Relaxed crystal structures

BiCrBPTe6 (Pca21), relaxed in r2SCAN+rVV10:
{"group": "Pca2_1", "cell": {"a": 6.067, "b": 3.338, "c": 51.303}, "sites": [["Bi", "4a", 0.1645, 0.1638, 0], ["Cr", "4a", 0.1992, 0.2389, 0.2157], ["B", "4a", 0.0124, 0.2771, 0.4366], ["P", "4a", 0.1563, 0.227, 0.948], ["Te", "4a", 0.0209, 0.3805, 0.3924], ["Te", "4a", 0.027, 0.7411, 0.2513], ["Te", "4a", 0.0276, 0.7454, 0.1803], ["Te", "4a", 0.1454, 0.7407, 0.6159], ["Te", "4a", 0.1458, 0.7345, 0.564], ["Te", "4a", 0.2334, 0.0007, 0.8241]]}

BiCrBPTe6 (R3), relaxed in r2SCAN+rVV10:
{"group": "R3", "cell": {"a": 6.91, "c": 21.025}, "sites": [["Cr", "3a", 0, 0, 0.3333], ["Bi", "3a", 0, 0, 0.6617], ["P", "3a", 0, 0, 0.0464], ["B", "3a", 0, 0, 0.9551], ["Te", "9b", 0.0502, 0.3613, 0.0884], ["Te", "9b", 0.289, 0.3287, 0.9191]]}

BiCrBPTe6 (P21), relaxed in r2SCAN+rVV10:
{"group": "P2_1", "cell": {"a": 6.614, "b": 4.456, "c": 74.064, "beta": 89.5}, "sites": [["B", "2a", 0.1257, 0.0187, 0.0099], ["B", "2a", 0.6203, 0.0151, 0.0116], ["P", "2a", 0.3726, 0.261, 0.0098], ["P", "2a", 0.875, 0.2704, 0.0121], ["B", "2a", 0.366, 0.5, 0.0314], ["B", "2a", 0.8699, 0.5461, 0.0342], ["P", "2a", 0.1316, 0.7645, 0.0311], ["P", "2a", 0.6064, 0.7678, 0.0339], ["Te", "2a", 0.2984, 0.1413, 0.0542], ["Te", "2a", 0.8912, 0.3257, 0.0614], ["Te", "2a", 0.0448, -0.0744, 0.103], ["Te", "2a", 0.5421, 0.4323, 0.1024], ["Cr", "2a", 0.402, -0.069, 0.1211], ["Cr", "2a", 0.9003, 0.4278, 0.1211], ["Te", "2a", 0.7621, -0.0711, 0.1396], ["Te", "2a", 0.2606, 0.4305, 0.1395], ["Te", "2a", 0.1198, 0.431, 0.1777], ["Te", "2a", 0.6204, 0.931, 0.1776], ["Cr", "2a", 0.4795, 0.431, 0.1961], ["Cr", "2a", 0.9766, 0.931, 0.1965], ["Te", "2a", 0.8325, 0.431, 0.2151], ["Te", "2a", 0.3355, 0.931, 0.2144], ["Te", "2a", 0.2515, 0.4272, 0.2523], ["Te", "2a", 0.7147, 0.9274, 0.2606], ["Bi", "2a", 0.577, 0.4243, 0.2859], ["Bi", "2a", 0.1137, 0.9258, 0.2764], ["Te", "2a", 0.9687, 0.428, 0.3068], ["Te", "2a", 0.4422, 0.928, 0.3184], ["Bi", "2a", 0.2999, 0.4172, 0.3486], ["Bi", "2a", 0.8372, 0.922, 0.3363], ["Te", "2a", 0.7076, 0.4272, 0.3629], ["Te", "2a", 0.1777, 0.9203, 0.3749], ["Te", "2a", 1.0005, 0.3835, 0.4073], ["Te", "2a", 0.5271, 0.9086, 0.403], ["Te", "2a", 0.3552, 0.331, 0.43], ["Te", "2a", 0.8428, 0.8334, 0.4318], ["Te", "2a", 0.714, 0.3291, 0.459], ["Te", "2a", 0.2203, 0.8163, 0.458], ["Te", "2a", 0.083, 0.3776, 0.4869], ["Te", "2a", 0.575, 0.8768, 0.4867]]}

BiCrBPTe6 (P21), relaxed in r2SCAN+rVV10:
{"group": "P2_1", "cell": {"a": 6.861, "b": 4.486, "c": 72.619, "beta": 89.78}, "sites": [["Te", "2a", 0.6819, 0.4645, 0.0193], ["Te", "2a", 0.1819, 0.9645, 0.0193], ["Cr", "2a", 0.0359, 0.4644, 0.0378], ["Cr", "2a", 0.536, 0.9645, 0.0378], ["Te", "2a", 0.3897, 0.4645, 0.0562], ["Te", "2a", 0.8896, 0.9644, 0.0562], ["Te", "2a", 0.7547, 0.4604, 0.0969], ["Te", "2a", 0.2544, 0.9609, 0.0967], ["Bi", "2a", 0.1035, 0.4568, 0.1213], ["Bi", "2a", 0.6028, 0.9575, 0.1213], ["Te", "2a", 0.4573, 0.4611, 0.1511], ["Te", "2a", -0.0427, 0.963, 0.1508], ["Bi", "2a", 0.813, 0.4533, 0.1797], ["Bi", "2a", 0.3123, 0.9532, 0.1797], ["Te", "2a", 0.1606, 0.457, 0.2048], ["Te", "2a", 0.6614, 0.9595, 0.2045], ["Te", "2a", 0.5644, 0.4257, 0.2426], ["Te", "2a", 0.0731, 0.9382, 0.2426], ["Te", "2a", 0.9421, 0.3822, 0.2672], ["Te", "2a", 0.4328, 0.8841, 0.268], ["Te", "2a", 0.261, 0.4252, 0.2932], ["Te", "2a", 0.7762, 0.893, 0.2942], ["Te", "2a", 0.6664, 0.449, 0.3223], ["Te", "2a", 0.1453, 0.931, 0.3392], ["Te", "2a", 0.1072, 0.3401, 0.3679], ["Te", "2a", 0.5435, 0.854, 0.3484], ["Te", "2a", 0.2052, -0.063, 0.3972], ["Te", "2a", 0.5986, 0.0821, 0.3972], ["Cr", "2a", 0.1292, 0.037, 0.4347], ["Cr", "2a", 0.6268, 0.0405, 0.4342], ["Te", "2a", 0.3787, 0.5157, 0.4384], ["Te", "2a", 0.8782, 0.5221, 0.4374], ["B", "2a", 0.3762, 0.6935, 0.4683], ["B", "2a", 0.8764, 0.693, 0.4681], ["P", "2a", 0.1262, 0.9309, 0.4675], ["P", "2a", 0.6266, 0.9322, 0.4672], ["B", "2a", 0.1253, 0.1879, 0.4892], ["B", "2a", 0.6256, 0.1867, 0.4891], ["P", "2a", 0.3754, 0.4258, 0.4891], ["P", "2a", 0.8755, 0.4255, 0.489]]}

BiCrBPTe6 (P1), relaxed in r2SCAN+rVV10:
{"group": "P1", "cell": {"a": 7.466, "b": 7.173, "c": 6.69, "alpha": 90.79, "beta": 89.12, "gamma": 121.89}, "sites": [["Cr", "1a", 0, 0, 0], ["Bi", "1a", 0.6652, 0.3472, 0.4935], ["P", "1a", 0.872, -0.0146, 0.5437], ["B", "1a", 0.1188, -0.0176, 0.4565], ["Te", "1a", 0.2756, -0.0276, 0.7391], ["Te", "1a", 1.0002, 0.3166, 0.7581], ["Te", "1a", 0.652, 0.6859, 0.7803], ["Te", "1a", 0.6773, -0.0249, 0.2427], ["Te", "1a", 0.2894, 0.2983, 0.2691], ["Te", "1a", 0.0255, 0.7062, 0.2364]]}

BiCrBPTe6 (P-1), relaxed in r2SCAN+rVV10:
{"group": "P-1", "cell": {"a": 6.843, "b": 12.084, "c": 8.064, "alpha": 118.89, "beta": 90.33, "gamma": 89.62}, "sites": [["Cr", "2i", 0.7471, 0.0775, -0.0034], ["Bi", "2i", 0.2506, 0.5816, -0.0144], ["P", "2i", 0.7554, 0.7993, 0.1291], ["B", "2i", 0.7539, 0.7129, 0.8567], ["Te", "2i", 0.0956, 0.8525, 0.2543], ["Te", "2i", 0.5793, 0.0064, 0.2381], ["Te", "2i", 0.6042, 0.6955, 0.295], ["Te", "2i", 0.9224, 0.844, 0.7795], ["Te", "2i", 0.4407, 0.6962, 0.7532], ["Te", "2i", 0.8897, 0.5184, 0.7354]]}

BiCrBPTe6 (P1), relaxed in r2SCAN+rVV10:
{"group": "P1", "cell": {"a": 6.924, "b": 11.948, "c": 8.053, "alpha": 119.43, "beta": 90.13, "gamma": 89.97}, "sites": [["Cr", "1a", 0, 0.333, 0], ["Cr", "1a", 0.4982, 0.8334, 0.0032], ["Bi", "1a", 0.0065, 0.6687, 0.0083], ["Bi", "1a", 0.4916, 0.1651, -0.001], ["P", "1a", -0.0039, 0.0456, 0.1363], ["B", "1a", -0.003, 0.9518, 0.8628], ["P", "1a", 0.5014, 0.4598, 0.8762], ["B", "1a", 0.5009, 0.5469, 0.1493], ["Te", "1a", 0.865, 0.2688, 0.2613], ["Te", "1a", 0.7962, 0.9308, 0.2662], ["Te", "1a", 0.3327, 0.0644, 0.2632], ["Te", "1a", 0.1215, 0.0815, 0.7565], ["Te", "1a", 0.689, 0.8954, 0.7559], ["Te", "1a", 0.1842, 0.7739, 0.7606], ["Te", "1a", 0.6335, 0.5948, 0.7444], ["Te", "1a", 0.6976, 0.2582, 0.7416], ["Te", "1a", 0.1677, 0.3946, 0.7437], ["Te", "1a", 0.3779, 0.7472, 0.2523], ["Te", "1a", 0.8107, 0.5585, 0.2514], ["Te", "1a", 0.311, 0.4351, 0.2466]]}

BiCrBPTe6 (P1), relaxed in r2SCAN+rVV10:
{"group": "P1", "cell": {"a": 6.839, "b": 12.096, "c": 8.159, "alpha": 120.02, "beta": 89.84, "gamma": 89.85}, "sites": [["Cr", "1a", 0.747, 0.078, 0], ["Cr", "1a", 0.2507, 0.9219, 0.0016], ["Bi", "1a", 0.2523, 0.5804, 0.9803], ["Bi", "1a", 0.7457, 0.4086, 0.9882], ["P", "1a", 0.752, 0.8001, 0.1299], ["P", "1a", 0.245, 0.2872, 0.1304], ["B", "1a", 0.752, 0.7111, 0.8575], ["B", "1a", 0.2446, 0.1923, 0.8583], ["Te", "1a", 0.0904, 0.8574, 0.2561], ["Te", "1a", 0.5813, 0.3127, 0.2595], ["Te", "1a", 0.5745, 0.0074, 0.2383], ["Te", "1a", 0.0674, 0.1523, 0.2377], ["Te", "1a", 0.5974, 0.6961, 0.2894], ["Te", "1a", 0.098, 0.5021, 0.2824], ["Te", "1a", 0.9204, 0.8406, 0.7779], ["Te", "1a", 0.4135, 0.0092, 0.7784], ["Te", "1a", 0.4391, 0.6932, 0.755], ["Te", "1a", 0.9301, 0.145, 0.7587], ["Te", "1a", 0.8889, 0.5143, 0.7312], ["Te", "1a", 0.3877, 0.2983, 0.7276]]}

BiCrBPTe6 (R-3), relaxed in r2SCAN+rVV10:
{"group": "R-3", "cell": {"a": 6.908, "c": 42.675}, "sites": [["Cr", "6c", 0, 0, 0.9144], ["Bi", "6c", 0, 0, 0.5792], ["P", "6c", 0, 0, 0.2697], ["B", "6c", 0, 0, 0.2248], ["Te", "18f", 0.9485, 0.6413, 0.2913], ["Te", "18f", 0.7066, 0.6703, 0.2077]]}

BiCrBPTe6 (P1), relaxed in r2SCAN+rVV10:
{"group": "P1", "cell": {"a": 6.896, "b": 6.903, "c": 7.413, "alpha": 98.63, "beta": 72.57, "gamma": 119.96}, "sites": [["Cr", "1a", 0.3333, 0.6667, 0], ["Bi", "1a", 0.6703, 0.3336, 0.9862], ["P", "1a", 0.9567, 0.0018, 0.1349], ["B", "1a", 0.0441, 0.0017, 0.8638], ["Te", "1a", 0.9663, 0.361, 0.2645], ["Te", "1a", 0.5565, 0.6918, 0.2616], ["Te", "1a", 0.2239, 0.9491, 0.2622], ["Te", "1a", 0.3687, 0.3301, 0.7562], ["Te", "1a", 0.7483, 0.961, 0.7572], ["Te", "1a", 0.1158, 0.7101, 0.7607]]}

BiCrBPTe6 (P-1), relaxed in r2SCAN+rVV10:
{"group": "P-1", "cell": {"a": 6.901, "b": 6.897, "c": 14.899, "alpha": 99.09, "beta": 71.92, "gamma": 119.99}, "sites": [["Cr", "2i", 0.3399, 0.6727, 0.2439], ["Bi", "2i", 0.6788, 0.3401, 0.2363], ["P", "2i", 0.9611, 0.0056, 0.3117], ["B", "2i", 0.0515, 0.0043, 0.1764], ["Te", "2i", 0.9709, 0.3671, 0.3742], ["Te", "2i", 0.5581, 0.6986, 0.3762], ["Te", "2i", 0.2283, 0.9562, 0.3755], ["Te", "2i", 0.3763, 0.334, 0.1236], ["Te", "2i", 0.7575, 0.9658, 0.1236], ["Te", "2i", 0.1272, 0.7145, 0.1222]]}

BiCrBPTe6 (P1), relaxed in r2SCAN:
{"group": "P1", "cell": {"a": 6.938, "b": 6.941, "c": 7.689, "alpha": 98.42, "beta": 73.16, "gamma": 119.98}, "sites": [["Cr", "1a", 0.3333, 0.6667, 0], ["Bi", "1a", 0.6706, 0.3336, 0.9865], ["P", "1a", 0.9581, 0.0011, 0.131], ["B", "1a", 0.0417, 0.0005, 0.8701], ["Te", "1a", 0.9715, 0.3604, 0.2537], ["Te", "1a", 0.5601, 0.694, 0.2524], ["Te", "1a", 0.2257, 0.9481, 0.2527], ["Te", "1a", 0.3641, 0.3278, 0.7673], ["Te", "1a", 0.7462, 0.9614, 0.7677], ["Te", "1a", 0.1119, 0.71, 0.7694]]}
